Relaxed structures from a DFT study of the reaction GeH4(g) → GeH3* + H* (dissociative adsorption) at the two atoms of one dimer (bare Ge and bare Ge) on otherwise H-covered Ge(001)-2×1

They can include metastable forms and reference structures, such as a clean host or a free molecule. Learned potentials proposed many of the starting structures, and made any amorphous part.

A slab (Ge113H50), relaxed in r2SCAN+rVV10 with the first 64 atoms held:
163
Lattice="16.001 0 0 0 16.001 0 0 0 27.5" pbc="T T F"
H 2 0.829 6
H 6 0.829 6
H 10.001 0.829 6
H 14.001 0.829 6
H 2 3.171 6
H 6 3.171 6
H 10.001 3.171 6
H 14.001 3.171 6
H 2 4.829 6
H 6 4.829 6
H 10.001 4.829 6
H 14.001 4.829 6
H 2 7.171 6
H 6 7.171 6
H 10.001 7.171 6
H 14.001 7.171 6
H 2 8.83 6
H 6 8.83 6
H 10.001 8.83 6
H 14.001 8.83 6
H 2 11.172 6
H 6 11.172 6
H 10.001 11.172 6
H 14.001 11.172 6
H 2 12.83 6
H 6 12.83 6
H 10.001 12.83 6
H 14.001 12.83 6
H 2 15.172 6
H 6 15.172 6
H 10.001 15.172 6
H 14.001 15.172 6
Ge 2 2 7
Ge 6 2 7
Ge 10.001 2 7
Ge 14.001 2 7
Ge 2 6 7
Ge 6 6 7
Ge 10.001 6 7
Ge 14.001 6 7
Ge 2 10.001 7
Ge 6 10.001 7
Ge 10.001 10.001 7
Ge 14.001 10.001 7
Ge 2 14.001 7
Ge 6 14.001 7
Ge 10.001 14.001 7
Ge 14.001 14.001 7
Ge 0 2 8.414
Ge 4 2 8.414
Ge 8.001 2 8.414
Ge 12.001 2 8.414
Ge 0 6 8.414
Ge 4 6 8.414
Ge 8.001 6 8.414
Ge 12.001 6 8.414
Ge 0 10.001 8.414
Ge 4 10.001 8.414
Ge 8.001 10.001 8.414
Ge 12.001 10.001 8.414
Ge 0 14.001 8.414
Ge 4 14.001 8.414
Ge 8.001 14.001 8.414
Ge 12.001 14.001 8.414
Ge 4.033 0 9.824
Ge 7.971 0 9.824
Ge 12.033 0 9.822
Ge 15.97 0 9.821
Ge 4.029 4 9.822
Ge 7.969 4.002 9.825
Ge 12.033 4 9.821
Ge 15.964 4.001 9.824
Ge 4.027 8 9.821
Ge 7.973 8.001 9.82
Ge 12.042 8 9.82
Ge 15.966 8.001 9.822
Ge 4.029 12.001 9.822
Ge 7.97 11.999 9.825
Ge 12.032 12.001 9.822
Ge 15.965 12 9.824
Ge 2 0.001 11.149
Ge 1.997 4 11.148
Ge 1.998 8.001 11.148
Ge 10.007 8 11.14
Ge 1.998 12.001 11.148
Ge 10.002 -0.001 11.15
Ge 10.002 3.996 11.15
Ge 10.002 12.003 11.152
Ge 6.003 0 11.323
Ge 14.003 0 11.319
Ge 5.997 3.997 11.32
Ge 13.996 4.006 11.325
Ge 6 8.001 11.31
Ge 14.005 8.001 11.327
Ge 5.998 12.005 11.32
Ge 13.996 11.995 11.325
Ge 1.999 2.001 12.513
Ge 10.006 1.998 12.515
Ge 1.994 6.001 12.511
Ge 10.046 6.006 12.51
Ge 1.996 10.001 12.512
Ge 10.046 9.993 12.512
Ge 1.999 14.001 12.512
Ge 10.005 14.002 12.516
Ge 6.003 2.001 12.788
Ge 13.999 2 12.778
Ge 5.988 6.006 12.774
Ge 13.973 6.002 12.793
Ge 5.988 9.996 12.773
Ge 13.974 9.999 12.793
Ge 6.002 14.001 12.788
Ge 13.999 14.001 12.778
Ge 8.118 5.968 14.043
Ge 8.117 10.031 14.045
Ge 0.115 2.001 14.07
Ge 3.882 1.999 14.073
Ge 8.124 2.001 14.075
Ge 11.888 2.008 14.075
Ge 0.102 5.997 14.058
Ge 3.874 6.001 14.076
Ge 11.881 6.111 14.131
Ge 11.882 9.889 14.131
Ge 0.103 10.005 14.058
Ge 3.876 10.001 14.079
Ge 0.115 14.001 14.069
Ge 3.881 14.002 14.072
Ge 8.122 14 14.077
Ge 11.887 13.992 14.075
Ge 9.063 7.999 15.042
Ge 0.749 0 15.331
Ge 3.244 0 15.334
Ge 8.762 0 15.337
Ge 11.259 0 15.332
Ge 0.745 4.004 15.329
Ge 3.242 3.999 15.334
Ge 8.793 3.998 15.328
Ge 11.289 4.037 15.31
Ge 0.718 8.001 15.316
Ge 3.207 8 15.326
Ge 0.745 11.998 15.329
Ge 3.241 12.004 15.335
Ge 8.792 12.001 15.329
Ge 11.288 11.963 15.311
Ge 11.502 8 15.767
H 6.139 9.243 16.736
H 0.215 -0.001 16.774
H 3.781 -0.001 16.776
H 8.226 0.001 16.78
H 11.789 0.001 16.777
H 0.213 4.004 16.773
H 3.78 4.007 16.777
H 8.229 4.033 16.761
H 11.781 3.996 16.769
H 6.154 6.714 16.756
H 0.197 8 16.764
H 3.701 8 16.788
H 0.212 11.997 16.772
H 3.777 12.003 16.778
H 8.226 11.962 16.762
H 11.782 12.005 16.769
H 8.274 7.993 16.88
Ge 6.756 7.988 17.318
H 6.776 8 18.838

A slab (Ge113H50), relaxed in r2SCAN+rVV10 with the first 64 atoms held:
163
Lattice="16.001 0 0 0 16.001 0 0 0 27.5" pbc="T T F"
H 2 0.829 6
H 6 0.829 6
H 10.001 0.829 6
H 14.001 0.829 6
H 2 3.171 6
H 6 3.171 6
H 10.001 3.171 6
H 14.001 3.171 6
H 2 4.829 6
H 6 4.829 6
H 10.001 4.829 6
H 14.001 4.829 6
H 2 7.171 6
H 6 7.171 6
H 10.001 7.171 6
H 14.001 7.171 6
H 2 8.83 6
H 6 8.83 6
H 10.001 8.83 6
H 14.001 8.83 6
H 2 11.172 6
H 6 11.172 6
H 10.001 11.172 6
H 14.001 11.172 6
H 2 12.83 6
H 6 12.83 6
H 10.001 12.83 6
H 14.001 12.83 6
H 2 15.172 6
H 6 15.172 6
H 10.001 15.172 6
H 14.001 15.172 6
Ge 2 2 7
Ge 6 2 7
Ge 10.001 2 7
Ge 14.001 2 7
Ge 2 6 7
Ge 6 6 7
Ge 10.001 6 7
Ge 14.001 6 7
Ge 2 10.001 7
Ge 6 10.001 7
Ge 10.001 10.001 7
Ge 14.001 10.001 7
Ge 2 14.001 7
Ge 6 14.001 7
Ge 10.001 14.001 7
Ge 14.001 14.001 7
Ge 0 2 8.414
Ge 4 2 8.414
Ge 8.001 2 8.414
Ge 12.001 2 8.414
Ge 0 6 8.414
Ge 4 6 8.414
Ge 8.001 6 8.414
Ge 12.001 6 8.414
Ge 0 10.001 8.414
Ge 4 10.001 8.414
Ge 8.001 10.001 8.414
Ge 12.001 10.001 8.414
Ge 0 14.001 8.414
Ge 4 14.001 8.414
Ge 8.001 14.001 8.414
Ge 12.001 14.001 8.414
Ge 4.032 0 9.824
Ge 7.972 0 9.823
Ge 12.034 0 9.822
Ge 15.97 0 9.821
Ge 4.027 4 9.821
Ge 7.971 4.001 9.823
Ge 12.032 4 9.823
Ge 15.963 4.001 9.825
Ge 4.027 8 9.82
Ge 7.974 8.001 9.821
Ge 12.039 8 9.824
Ge 15.964 8.001 9.822
Ge 4.027 12.001 9.821
Ge 7.97 12 9.823
Ge 12.032 12 9.823
Ge 15.963 12 9.824
Ge 2 0 11.149
Ge 10.003 0 11.15
Ge 1.996 4 11.148
Ge 1.996 8 11.147
Ge 10.004 7.999 11.147
Ge 1.996 12.001 11.148
Ge 10.002 4 11.152
Ge 10.001 12.001 11.152
Ge 6.003 0 11.321
Ge 14.003 0 11.319
Ge 5.997 3.995 11.314
Ge 13.996 4.009 11.329
Ge 6.001 8 11.31
Ge 14.004 8 11.33
Ge 5.997 12.007 11.314
Ge 13.996 11.992 11.329
Ge 1.999 2 12.512
Ge 10.006 2 12.513
Ge 1.994 6 12.51
Ge 10.039 6.006 12.52
Ge 1.994 10 12.511
Ge 10.041 9.993 12.52
Ge 1.999 14 12.512
Ge 10.006 14.001 12.514
Ge 6.001 2.001 12.785
Ge 13.999 2.001 12.779
Ge 5.985 6.001 12.767
Ge 13.973 6.006 12.802
Ge 5.984 10 12.766
Ge 13.974 9.995 12.801
Ge 6.001 14.001 12.786
Ge 13.999 14 12.779
Ge 8.103 10.043 14.05
Ge 0.116 2.001 14.07
Ge 3.881 2 14.071
Ge 8.123 2.001 14.071
Ge 11.887 2.009 14.075
Ge 0.108 6.002 14.066
Ge 3.877 6 14.07
Ge 8.105 5.964 14.051
Ge 11.876 6.114 14.138
Ge 11.878 9.888 14.137
Ge 0.108 9.999 14.066
Ge 3.877 10.001 14.071
Ge 0.116 14 14.07
Ge 3.881 14 14.071
Ge 8.123 14.002 14.073
Ge 11.887 13.993 14.074
Ge 9.038 8.005 15.035
Ge 0.751 0 15.33
Ge 3.246 0 15.332
Ge 8.761 0.002 15.333
Ge 11.257 0 15.33
Ge 0.748 4.004 15.329
Ge 3.244 3.999 15.331
Ge 8.79 3.993 15.331
Ge 11.286 4.037 15.315
Ge 0.747 8 15.329
Ge 3.243 8 15.33
Ge 0.748 11.997 15.329
Ge 3.244 12.001 15.332
Ge 8.792 12.009 15.332
Ge 11.288 11.965 15.313
Ge 11.474 8.003 15.767
H 7.977 8.05 16.715
H 0.217 -0.001 16.773
H 3.783 0 16.774
H 8.222 0.002 16.775
H 11.785 0 16.776
H 0.217 4.001 16.773
H 3.784 4.005 16.772
H 8.22 4.017 16.762
H 11.778 3.992 16.774
H 0.217 8 16.774
H 3.783 8.001 16.772
H 0.217 11.999 16.773
H 3.783 11.995 16.773
H 8.224 11.977 16.764
H 11.78 12.01 16.772
Ge 8.246 7.733 18.232
H 9.099 6.481 18.277
H 6.872 7.524 18.847
H 8.961 8.944 18.798

A slab (Ge113H50), relaxed in r2SCAN+rVV10 with the first 64 atoms held:
163
Lattice="16.001 0 0 0 16.001 0 0 0 27.5" pbc="T T F"
H 2 0.829 6
H 6 0.829 6
H 10.001 0.829 6
H 14.001 0.829 6
H 2 3.171 6
H 6 3.171 6
H 10.001 3.171 6
H 14.001 3.171 6
H 2 4.829 6
H 6 4.829 6
H 10.001 4.829 6
H 14.001 4.829 6
H 2 7.171 6
H 6 7.171 6
H 10.001 7.171 6
H 14.001 7.171 6
H 2 8.83 6
H 6 8.83 6
H 10.001 8.83 6
H 14.001 8.83 6
H 2 11.172 6
H 6 11.172 6
H 10.001 11.172 6
H 14.001 11.172 6
H 2 12.83 6
H 6 12.83 6
H 10.001 12.83 6
H 14.001 12.83 6
H 2 15.172 6
H 6 15.172 6
H 10.001 15.172 6
H 14.001 15.172 6
Ge 2 2 7
Ge 6 2 7
Ge 10.001 2 7
Ge 14.001 2 7
Ge 2 6 7
Ge 6 6 7
Ge 10.001 6 7
Ge 14.001 6 7
Ge 2 10.001 7
Ge 6 10.001 7
Ge 10.001 10.001 7
Ge 14.001 10.001 7
Ge 2 14.001 7
Ge 6 14.001 7
Ge 10.001 14.001 7
Ge 14.001 14.001 7
Ge 0 2 8.414
Ge 4 2 8.414
Ge 8.001 2 8.414
Ge 12.001 2 8.414
Ge 0 6 8.414
Ge 4 6 8.414
Ge 8.001 6 8.414
Ge 12.001 6 8.414
Ge 0 10.001 8.414
Ge 4 10.001 8.414
Ge 8.001 10.001 8.414
Ge 12.001 10.001 8.414
Ge 0 14.001 8.414
Ge 4 14.001 8.414
Ge 8.001 14.001 8.414
Ge 12.001 14.001 8.414
Ge 4.033 0 9.824
Ge 7.972 0 9.824
Ge 12.034 0 9.822
Ge 15.97 0 9.822
Ge 4.027 3.999 9.82
Ge 7.97 4.001 9.823
Ge 12.034 4.001 9.824
Ge 15.964 4.001 9.824
Ge 4.027 8.001 9.82
Ge 7.974 8.001 9.82
Ge 12.041 8 9.823
Ge 15.966 8.001 9.822
Ge 4.027 12.001 9.82
Ge 7.97 12 9.823
Ge 12.033 12 9.824
Ge 15.964 12 9.824
Ge 2.001 0 11.149
Ge 1.997 4 11.148
Ge 1.997 8 11.147
Ge 10.006 8.001 11.144
Ge 1.997 12.001 11.148
Ge 10.004 0.001 11.151
Ge 10.001 3.997 11.153
Ge 10.001 12.002 11.153
Ge 6.003 0 11.321
Ge 14.003 0 11.321
Ge 5.998 3.993 11.314
Ge 13.998 4.008 11.329
Ge 6.001 8.001 11.308
Ge 14.006 8.001 11.329
Ge 5.997 12.008 11.313
Ge 13.998 11.993 11.329
Ge 2 2 12.512
Ge 10.009 1.999 12.518
Ge 1.996 6.001 12.511
Ge 10.043 6.007 12.516
Ge 1.995 10.001 12.51
Ge 10.043 9.993 12.519
Ge 2 14.001 12.512
Ge 10.007 14.002 12.515
Ge 6.003 2 12.785
Ge 14 2.001 12.782
Ge 5.984 6.001 12.764
Ge 13.979 6.005 12.8
Ge 5.986 10.001 12.764
Ge 13.979 9.996 12.8
Ge 6.002 14.001 12.785
Ge 14 14 12.78
Ge 8.104 5.958 14.044
Ge 8.105 10.04 14.048
Ge 0.118 2.001 14.071
Ge 3.883 1.999 14.071
Ge 8.123 1.998 14.073
Ge 11.889 2.009 14.083
Ge 0.112 6.002 14.068
Ge 3.878 5.999 14.07
Ge 11.882 6.111 14.133
Ge 11.884 9.89 14.134
Ge 0.112 9.999 14.067
Ge 3.878 10.002 14.068
Ge 0.117 14 14.071
Ge 3.883 14.001 14.071
Ge 8.123 14.001 14.073
Ge 11.888 13.993 14.075
Ge 9.036 7.998 15.03
Ge 0.752 0 15.331
Ge 3.248 0 15.332
Ge 0.751 4.003 15.33
Ge 3.246 3.999 15.331
Ge 8.788 3.993 15.329
Ge 11.283 4.041 15.317
Ge 0.752 8.001 15.331
Ge 3.25 8.001 15.328
Ge 0.751 11.998 15.33
Ge 3.247 12.001 15.331
Ge 8.792 12.007 15.331
Ge 11.289 11.965 15.313
Ge 8.761 15.999 15.336
Ge 11.257 15.999 15.334
Ge 11.48 7.998 15.757
H 7.965 7.991 16.712
H 0.22 -0.001 16.775
H 3.785 0 16.775
H 0.22 4 16.775
H 3.785 4.004 16.773
H 8.218 4.026 16.76
H 11.764 4.013 16.781
H 0.225 8.001 16.776
H 3.797 8.003 16.768
H 0.221 11.999 16.774
H 3.789 11.994 16.772
H 8.225 11.974 16.763
H 11.776 12.007 16.774
H 8.221 15.998 16.778
H 11.784 15.995 16.78
Ge 8.405 8.052 18.224
H 9.26 9.293 18.384
H 9.172 6.775 18.5
H 7.101 8.135 19.002
